Relaxed surfaces of Sc2TeSe (R3m)

Miller indices refer to the conventional cell with roughly a = 3.9 Å, c = 20.7 Å. A slab's termination, or an adsorbate's site, needn't be the most stable one. Unless it was free, the lattice is the bulk crystal's, which may come from another functional.

A (01-15) slab (6 Sc, 3 Se and 3 Te atoms), relaxed in RPBE with the first 7 atoms held:
12
Lattice="3.9442 0 0 1.9721 9.0041 0 0 0 20.6967" pbc="T T F"
Se 1.972 4.934 6.071
Te 3.944 0.118 6.438
Sc 3.944 3.11 6.405
Sc 3.944 6.806 6.535
Sc 1.972 0.885 8.846
Se 3.944 2.822 8.957
Sc 1.972 4.685 9.008
Te 3.944 6.953 9.327
Sc 1.972 7.944 11.231
Sc 3.944 2.753 11.55
Se 1.972 0.781 11.836
Te 1.972 4.863 12.069

A (01-15) slab (6 Sc, 3 Se and 3 Te atoms), relaxed in RPBE with the first 5 atoms held:
12
Lattice="3.9442 0 0 1.9721 9.0041 0 0 0 20.6967" pbc="T T F"
Te 1.972 4.84 6.115
Se 1.972 0.765 6.361
Sc 3.944 2.734 6.646
Sc 1.972 7.927 6.957
Te 3.944 6.905 8.846
Se 3.944 2.769 9.203
Sc 1.972 4.692 9.203
Sc 1.972 0.794 9.452
Sc 3.944 6.73 11.654
Te 3.944 0.055 11.79
Sc 3.944 3.04 11.765
Se 1.972 4.86 12.127

A (01-15) slab with H added as an adsorbate (1 H, 12 Sc, 6 Se and 6 Te atoms), relaxed in RPBE with the first 10 atoms held:
25
Lattice="7.8883 0 0 1.9721 9.0041 0 0 0 20.6967" pbc="T T F"
Te 1.972 4.84 6.115
Te 5.916 4.84 6.115
Se 1.972 0.765 6.361
Se 5.916 0.765 6.361
Sc 3.944 2.734 6.646
Sc 7.888 2.734 6.646
Sc 1.972 7.927 6.957
Sc 5.916 7.927 6.957
Te 3.944 6.905 8.846
Te 7.888 6.905 8.846
Se 3.952 2.744 9.204
Se 7.883 2.762 9.203
Sc 1.979 4.693 9.156
Sc 5.91 4.694 9.242
Sc 5.938 0.763 9.467
Sc 1.957 0.82 9.703
H 1.974 2.029 11.494
Sc 7.785 6.647 11.647
Sc 4.055 6.694 11.659
Sc 8.074 2.945 11.757
Sc 3.758 2.965 11.753
Te 9.793 8.944 11.868
Te 5.989 8.966 11.868
Se 1.98 4.946 12.082
Se 5.91 4.687 12.163

A (01-15) slab with H added as an adsorbate (1 H, 12 Sc, 6 Se and 6 Te atoms), relaxed in RPBE with the first 10 atoms held:
25
Lattice="7.8883 0 0 1.9721 9.0041 0 0 0 20.6967" pbc="T T F"
Te 1.972 4.84 6.115
Te 5.916 4.84 6.115
Se 1.972 0.765 6.361
Se 5.916 0.765 6.361
Sc 3.944 2.734 6.646
Sc 7.888 2.734 6.646
Sc 1.972 7.927 6.957
Sc 5.916 7.927 6.957
Te 3.944 6.905 8.846
Te 7.888 6.905 8.846
Se 3.957 2.767 9.238
Se 7.875 2.792 9.236
Sc 1.98 4.675 9.162
Sc 5.907 4.71 9.206
Sc 1.948 0.816 9.389
Sc 5.946 0.786 9.404
Sc 4.081 6.803 11.648
Sc 7.753 6.802 11.641
Te 3.959 0.096 11.74
Te 7.883 0.071 11.738
Sc 3.631 3.098 11.842
Sc 8.205 3.06 11.844
Se 1.968 5.192 12.013
Se 5.918 4.751 12.127
H 1.982 2.437 12.732

A (01-15) slab with OH added as an adsorbate (1 H, 1 O, 12 Sc, 6 Se and 6 Te atoms), relaxed in RPBE with the first 10 atoms held:
26
Lattice="7.8883 0 0 1.9721 9.0041 0 0 0 20.6967" pbc="T T F"
Te 1.972 4.84 6.115
Te 5.916 4.84 6.115
Se 1.972 0.765 6.361
Se 5.916 0.765 6.361
Sc 3.944 2.734 6.646
Sc 7.888 2.734 6.646
Sc 1.972 7.927 6.957
Sc 5.916 7.927 6.957
Te 3.944 6.905 8.846
Te 7.888 6.905 8.846
Sc 1.979 4.665 9.132
Sc 5.907 4.708 9.203
Se 3.958 2.769 9.26
Se 7.873 2.795 9.256
Sc 1.941 0.816 9.382
Sc 5.951 0.792 9.375
Sc 4.12 6.79 11.643
Sc 7.713 6.778 11.639
Te 3.971 0.086 11.718
Te 7.879 0.051 11.718
Sc 3.606 3.104 11.912
Sc 8.229 3.058 11.913
Se 1.969 5.243 11.924
Se 5.917 4.72 12.141
O 1.979 2.553 13.193
H 1.977 1.608 13.429

A (01-15) slab with OH added as an adsorbate (1 H, 1 O, 12 Sc, 6 Se and 6 Te atoms), relaxed in RPBE with the first 10 atoms held:
26
Lattice="7.8883 0 0 1.9721 9.0041 0 0 0 20.6967" pbc="T T F"
Te 1.972 4.84 6.115
Te 5.916 4.84 6.115
Se 1.972 0.765 6.361
Se 5.916 0.765 6.361
Sc 3.944 2.734 6.646
Sc 7.888 2.734 6.646
Sc 1.972 7.927 6.957
Sc 5.916 7.927 6.957
Te 3.944 6.905 8.846
Te 7.888 6.905 8.846
Sc 1.949 4.68 9.144
Sc 5.94 4.681 9.149
Se 7.89 2.762 9.21
Se 3.944 2.796 9.285
Sc 1.98 0.803 9.405
Sc 5.912 0.81 9.406
Te 3.949 0.013 11.674
Sc 3.947 6.801 11.65
Sc 7.888 6.796 11.653
Te 7.889 0.114 11.791
Sc 7.891 3.119 11.765
Se 5.927 4.947 12.041
Se 1.965 4.955 12.035
Sc 3.945 3.033 12.128
O 3.929 2.726 14.001
H 3.919 2.006 14.642

A (01-15) slab (12 Sc, 6 Se and 6 Te atoms), relaxed in RPBE with the first 10 atoms held:
24
Lattice="7.8883 0 0 1.9721 9.0041 0 0 0 20.6967" pbc="T T F"
Te 1.972 4.84 6.115
Te 5.916 4.84 6.115
Se 1.972 0.765 6.361
Se 5.916 0.765 6.361
Sc 3.944 2.734 6.646
Sc 7.888 2.734 6.646
Sc 1.972 7.927 6.957
Sc 5.916 7.927 6.957
Te 3.944 6.905 8.846
Te 7.888 6.905 8.846
Se 3.947 2.765 9.201
Se 7.886 2.774 9.201
Sc 1.976 4.692 9.2
Sc 5.912 4.696 9.203
Sc 5.922 0.791 9.442
Sc 1.966 0.8 9.462
Sc 3.953 6.736 11.657
Sc 7.88 6.732 11.656
Te 3.945 0.058 11.789
Te 7.887 0.064 11.791
Sc 3.923 3.045 11.762
Sc 7.908 3.042 11.764
Se 5.916 4.847 12.124
Se 1.972 4.878 12.125

A (01-15) slab with N added as an adsorbate (1 N, 12 Sc, 6 Se and 6 Te atoms), relaxed in RPBE with the first 10 atoms held:
25
Lattice="7.8883 0 0 1.9721 9.0041 0 0 0 20.6967" pbc="T T F"
Te 1.972 4.84 6.115
Te 5.916 4.84 6.115
Se 1.972 0.765 6.361
Se 5.916 0.765 6.361
Sc 3.944 2.734 6.646
Sc 7.888 2.734 6.646
Sc 1.972 7.927 6.957
Sc 5.916 7.927 6.957
Te 3.944 6.905 8.846
Te 7.888 6.905 8.846
Sc 1.982 4.694 9.137
Se 3.98 2.744 9.228
Se 7.858 2.775 9.224
Sc 5.907 4.69 9.176
Sc 5.951 0.771 9.431
Sc 1.951 0.835 9.944
N 1.965 2.026 11.599
Sc 7.809 6.645 11.648
Sc 4.024 6.763 11.683
Sc 3.662 2.925 11.82
Sc 8.156 2.917 11.823
Te 9.696 8.862 11.93
Te 6.037 8.863 11.996
Se 5.894 4.75 12.153
Se 2.002 5.066 12.203

A (01-15) slab (12 Sc, 6 Se and 6 Te atoms), relaxed in r2SCAN with the first 8 atoms held:
24
Lattice="3.8992 0 0 1.9496 8.8948 0 0 0 28.4696" pbc="T T F"
Sc 1.95 7.627 12.68
Se 1.95 0.649 12.793
Sc 3.899 2.483 12.838
Te 1.95 4.675 13.175
Sc 3.899 5.49 15.295
Se 1.95 7.407 15.408
Sc 1.95 0.347 15.453
Te 3.899 2.538 15.79
Se 1.95 4.803 7.276
Te 3.899 0.055 7.67
Sc 3.899 3.019 7.694
Sc 3.899 6.632 7.788
Sc 1.95 0.826 9.919
Sc 1.95 4.646 10.091
Se 3.899 2.748 10.254
Te 3.899 6.818 10.57
Sc 1.95 3.316 17.98
Se 3.899 5.271 17.985
Sc 1.95 7.106 18.167
Te 1.95 0.413 18.368
Sc 3.899 1.319 20.286
Sc 3.899 5.065 20.571
Se 1.95 3.159 20.861
Te 1.95 7.184 21.123

A (01-12) slab (10 Sc, 5 Se and 5 Te atoms), relaxed in r2SCAN with the first 8 atoms held:
20
Lattice="3.8992 0 0 0 7.2464 0 0 0 29.4217" pbc="T T F"
Se 1.95 3.42 11.756
Sc 0 1.591 12.342
Te 0 6.263 13.869
Sc 1.95 4.097 14.346
Se 0 2.371 14.966
Sc 1.95 0.542 15.552
Te 1.95 5.214 17.079
Sc 0 3.048 17.556
Te 0 1.011 7.313
Sc 1.95 6.275 8.145
Se 0 4.432 8.454
Sc 1.95 2.561 9.082
Te 1.95 0.066 10.733
Sc 0 5.123 11.114
Se 1.95 1.311 18.091
Sc 0 6.723 18.86
Te 0 4.068 20.412
Sc 1.95 1.842 20.598
Sc 1.95 5.9 21.501
Se 0 0.407 21.678

A (02-21) slab (14 Sc, 7 Se and 7 Te atoms), relaxed in r2SCAN with the first 10 atoms held:
28
Lattice="3.8992 0 0 -1.9496 13.8216 0 0 0 26.9669" pbc="T T F"
Sc 0 6.496 11.782
Sc 0 10.367 12.098
Te 1.95 1.444 12.498
Se 1.95 4.961 12.786
Sc 1.95 13.27 13.465
Sc 0 3.318 13.781
Te 0 8.217 14.181
Se 0 11.734 14.469
Sc 1.95 6.221 15.147
Sc 1.95 10.092 15.464
Te 0 8.88 7.392
Sc 1.95 7.029 8.574
Sc 1.95 10.468 8.92
Te 0 1.682 8.971
Se 0 5.292 9.309
Sc 0 13.648 10.083
Sc 1.95 3.575 10.341
Te 1.95 8.491 10.959
Se 1.95 12.057 11.092
Te 0 1.134 16.033
Se 0 4.699 16.03
Sc 0 12.868 16.764
Sc 1.95 3.157 16.927
Te 1.95 7.795 17.759
Se 1.95 11.605 18.027
Sc 0 9.862 18.263
Sc 0 5.598 18.448
Se 1.95 4.124 19.371

A (02-21) slab (14 Sc, 7 Se and 7 Te atoms), relaxed in r2SCAN with the first 10 atoms held:
28
Lattice="3.8992 0 0 -1.9496 13.8216 0 0 0 26.9958" pbc="T T F"
Te 1.95 8.492 11.532
Se 1.95 12.009 11.819
Sc 0 6.496 12.498
Sc 0 10.367 12.815
Te 1.95 1.444 13.215
Se 1.95 4.961 13.502
Sc 1.95 13.27 14.181
Sc 0 3.318 14.497
Te 0 8.217 14.898
Se 0 11.734 15.185
Sc 1.95 13.657 7.847
Te 0 8.57 7.948
Se 0 12.075 8.384
Sc 1.95 6.893 9.256
Sc 1.95 10.488 9.384
Te 0 1.776 9.775
Se 0 5.235 10.07
Sc 0 13.544 10.749
Sc 1.95 3.618 11.186
Sc 1.95 6.266 15.855
Sc 1.95 10.081 16.337
Te 0 1.057 16.77
Se 0 4.821 16.935
Sc 1.95 3.123 17.249
Sc 0 12.768 17.515
Te 1.95 7.852 18.407
Se 1.95 11.601 18.903
Sc 0 9.79 19.029

A (10-11) slab (10 Sc, 5 Se and 5 Te atoms), relaxed in r2SCAN with the first 9 atoms held:
20
Lattice="3.8992 0 0 -1.9496 6.9792 0 0 0 30.9939" pbc="T T F"
Sc 1.95 0.543 12.202
Se 1.95 6.274 13.546
Te 1.95 2.791 14.115
Sc 0 4.92 14.908
Sc 0 1.087 15.534
Se 0 6.818 16.879
Te 0 3.336 17.448
Sc 1.95 5.464 18.241
Sc 1.95 1.632 18.867
Te 1.95 1.851 7.302
Sc 0 3.735 8.431
Sc 0 0.224 8.79
Se 0 5.828 10.121
Te 0 2.275 10.861
Sc 1.95 4.459 11.55
Se 0 0.362 20.103
Te 1.95 3.833 21.011
Sc 0 6.043 21.334
Sc 0 1.865 22.208
Se 1.95 0.626 23.441

A (10-10) slab (20 Sc, 10 Se and 10 Te atoms), relaxed in r2SCAN with the first 16 atoms held:
40
Lattice="3.8992 0 0 0 20.6635 0 0 0 27.2816" pbc="T T F"
Sc 0 6.886 11.952
Sc 0 10.769 11.952
Te 0 15.684 11.952
Se 0 19.213 11.952
Te 1.95 1.909 13.078
Se 1.95 5.437 13.078
Sc 1.95 13.774 13.078
Sc 1.95 17.657 13.078
Sc 0 -0.002 14.204
Sc 0 3.881 14.204
Te 0 8.796 14.204
Se 0 12.325 14.204
Sc 1.95 6.886 15.329
Sc 1.95 10.769 15.329
Te 1.95 15.684 15.329
Se 1.95 19.213 15.329
Te 0 8.908 7.384
Te 1.95 15.808 8.42
Sc 1.95 7.155 8.711
Sc 1.95 10.628 8.761
Te 0 1.841 9.56
Se 0 5.482 9.586
Sc 0 13.944 9.618
Sc 0 17.527 9.831
Sc 1.95 0.072 10.816
Sc 1.95 3.851 10.757
Se 1.95 12.409 10.774
Te 1.95 8.817 10.961
Sc 0 17.703 16.248
Se 0 5.417 16.335
Sc 0 13.708 16.354
Te 0 1.799 16.737
Sc 1.95 3.945 17.356
Sc 1.95 20.347 17.636
Se 1.95 12.529 17.713
Te 1.95 8.684 17.795
Sc 0 10.799 18.107
Se 0 18.882 18.605
Sc 0 6.54 18.655
Se 1.95 5.145 19.697

A (10-10) slab (20 Sc, 10 Se and 10 Te atoms), relaxed in r2SCAN with the first 16 atoms held:
40
Lattice="3.8992 0 0 0 20.6635 0 0 0 27.2816" pbc="T T F"
Sc 0 6.886 11.952
Sc 0 10.769 11.952
Te 0 15.684 11.952
Se 0 19.213 11.952
Te 1.95 1.909 13.078
Se 1.95 5.437 13.078
Sc 1.95 13.774 13.078
Sc 1.95 17.657 13.078
Sc 0 -0.002 14.204
Sc 0 3.881 14.204
Te 0 8.796 14.204
Se 0 12.325 14.204
Sc 1.95 6.886 15.329
Sc 1.95 10.769 15.329
Te 1.95 15.684 15.329
Se 1.95 19.213 15.329
Sc 0 20.51 7.829
Te 1.95 15.467 8.371
Se 1.95 18.991 8.522
Sc 1.95 6.822 8.894
Te 0 1.923 9.608
Sc 0 17.494 9.649
Se 0 5.346 9.669
Sc 0 13.903 9.81
Se 1.95 12.314 10.749
Te 1.95 8.828 10.763
Sc 1.95 20.646 10.757
Sc 1.95 3.884 10.892
Sc 0 13.805 16.45
Se 0 5.552 16.523
Sc 0 17.66 16.61
Te 0 1.799 16.651
Sc 1.95 3.889 16.972
Sc 1.95 20.426 17.569
Te 1.95 8.702 17.685
Se 1.95 12.442 17.659
Sc 0 10.7 18.028
Te 0 15.606 18.852
Se 0 19.381 19.051
Sc 1.95 17.585 19.318

A (11-29) slab (14 Sc, 7 Se and 7 Te atoms), relaxed in r2SCAN with the first 10 atoms held:
28
Lattice="6.7536 0 0 -1.1256 9.0361 0 0 0 24.7544" pbc="T T F"
Sc 5.628 4.423 10.901
Te 0 1.657 11.11
Sc 4.502 7.975 11.36
Se 3.377 5.609 11.908
Sc 2.251 3.161 12.387
Te 3.377 0.396 12.597
Sc 1.126 6.713 12.846
Se 0 4.347 13.394
Sc 5.628 1.899 13.873
Te 5.628 8.17 14.083
Se 0.964 0.215 7.422
Te -0.082 4.314 7.993
Sc 5.611 6.979 8.232
Sc 5.678 1.411 8.556
Se 3.277 8.002 8.809
Te 3.365 2.955 9.526
Sc 2.097 5.623 9.546
Sc 2.256 0.231 9.79
Se 0.007 6.92 10.53
Sc 4.467 5.454 14.432
Se 3.274 3.137 14.842
Sc 2.414 0.624 15.325
Te 2.123 6.828 15.709
Sc 0.891 4.103 15.805
Se 0.259 1.633 16.632
Sc 4.323 8.456 16.561
Sc 4.685 2.66 16.922
Te 5.473 5.457 17.253

A (10-14) slab (24 Sc, 12 Se and 12 Te atoms), relaxed in r2SCAN with the first 24 atoms held:
48
Lattice="7.7984 0 0 0 8.2289 0 0 0 31.8591" pbc="T T F"
Se 0 1.249 12.011
Se 3.899 1.249 12.011
Sc 0 3.694 13.103
Sc 3.899 3.694 13.103
Sc 1.95 0.563 13.805
Sc 5.849 0.563 13.805
Te 0 6.525 13.942
Te 3.899 6.525 13.942
Se 1.95 3.097 14.838
Se 5.849 3.097 14.838
Sc 1.95 5.541 15.93
Sc 5.849 5.541 15.93
Sc 0 2.41 16.631
Sc 3.899 2.41 16.631
Te 1.95 0.143 16.769
Te 5.849 0.143 16.769
Se 0 4.944 17.664
Se 3.899 4.944 17.664
Sc 0 7.389 18.756
Sc 3.899 7.389 18.756
Sc 1.95 4.258 19.458
Sc 5.849 4.258 19.458
Te 0 1.991 19.595
Te 3.899 1.991 19.595
Sc 0 7.857 7.807
Te 0 2.619 8.061
Te 3.899 3.1 8.1
Sc 1.671 5.038 8.391
Sc 6.128 5.038 8.391
Se 2.136 7.594 9.128
Se 5.662 7.594 9.128
Sc 1.981 1.831 10.148
Sc 5.817 1.831 10.148
Sc 0 6.923 10.959
Sc 3.899 6.94 11.045
Te 1.934 4.657 11.182
Te 5.864 4.657 11.182
Se 1.95 6.791 20.411
Se 5.849 6.791 20.411
Sc 1.978 0.958 21.647
Sc 5.82 0.958 21.647
Sc 0 5.964 21.991
Sc 3.899 6.117 22.062
Te 2.039 3.91 22.613
Te 5.759 3.91 22.613
Se 0 0.012 23.311
Se 3.899 0.181 23.304
Sc 0 2.495 23.778

A (01-18) slab (28 Sc, 14 Se and 14 Te atoms), relaxed in r2SCAN with the first 22 atoms held:
56
Lattice="7.7984 0 0 0 11.3371 0 0 0 29.2611" pbc="T T F"
Sc 0 2.967 11.752
Sc 3.899 2.967 11.752
Se 1.95 4.806 12.304
Se 5.849 4.806 12.304
Sc 0 6.58 12.771
Sc 3.899 6.58 12.771
Te 1.95 8.635 13.605
Te 5.849 8.635 13.605
Sc 1.95 0.284 13.804
Sc 5.849 0.284 13.804
Se 0 2.124 14.356
Se 3.899 2.124 14.356
Sc 1.95 3.898 14.823
Sc 5.849 3.898 14.823
Te 0 5.953 15.656
Te 3.899 5.953 15.656
Sc 0 8.939 15.855
Sc 3.899 8.939 15.855
Se 1.95 10.779 16.407
Se 5.849 10.779 16.407
Sc 0 1.216 16.874
Sc 3.899 1.216 16.874
Te 7.798 5.838 7.247
Se 1.927 10.351 7.947
Sc 0.003 8.52 8.001
Sc 3.896 8.647 8.005
Se 5.87 10.346 7.953
Sc 0 0.622 8.866
Sc 3.899 0.569 8.892
Te 1.962 2.762 9.372
Te 5.836 2.759 9.372
Sc 1.642 5.676 9.743
Sc 6.157 5.674 9.743
Se 3.9 7.161 10.109
Se 0 7.674 10.428
Sc 2.121 9.293 10.616
Sc 5.677 9.29 10.623
Te 3.9 0.006 11.63
Te 0.001 11.297 11.569
Te 1.95 3.266 17.637
Te 5.848 3.294 17.61
Sc 1.95 6.178 17.952
Sc 5.848 6.217 17.963
Se 3.9 8.178 18.453
Se 7.797 8.179 18.452
Sc 5.847 10.055 18.881
Sc 1.95 9.95 19.168
Sc 3.964 3.598 19.701
Sc 7.734 3.599 19.7
Te 3.924 0.63 19.85
Te 7.773 0.63 19.847
Sc 0.209 6.869 20.686
Sc 3.689 6.87 20.686
Se 1.95 4.961 20.755
Se 5.848 5.275 20.774
Te 1.948 8.79 21.9
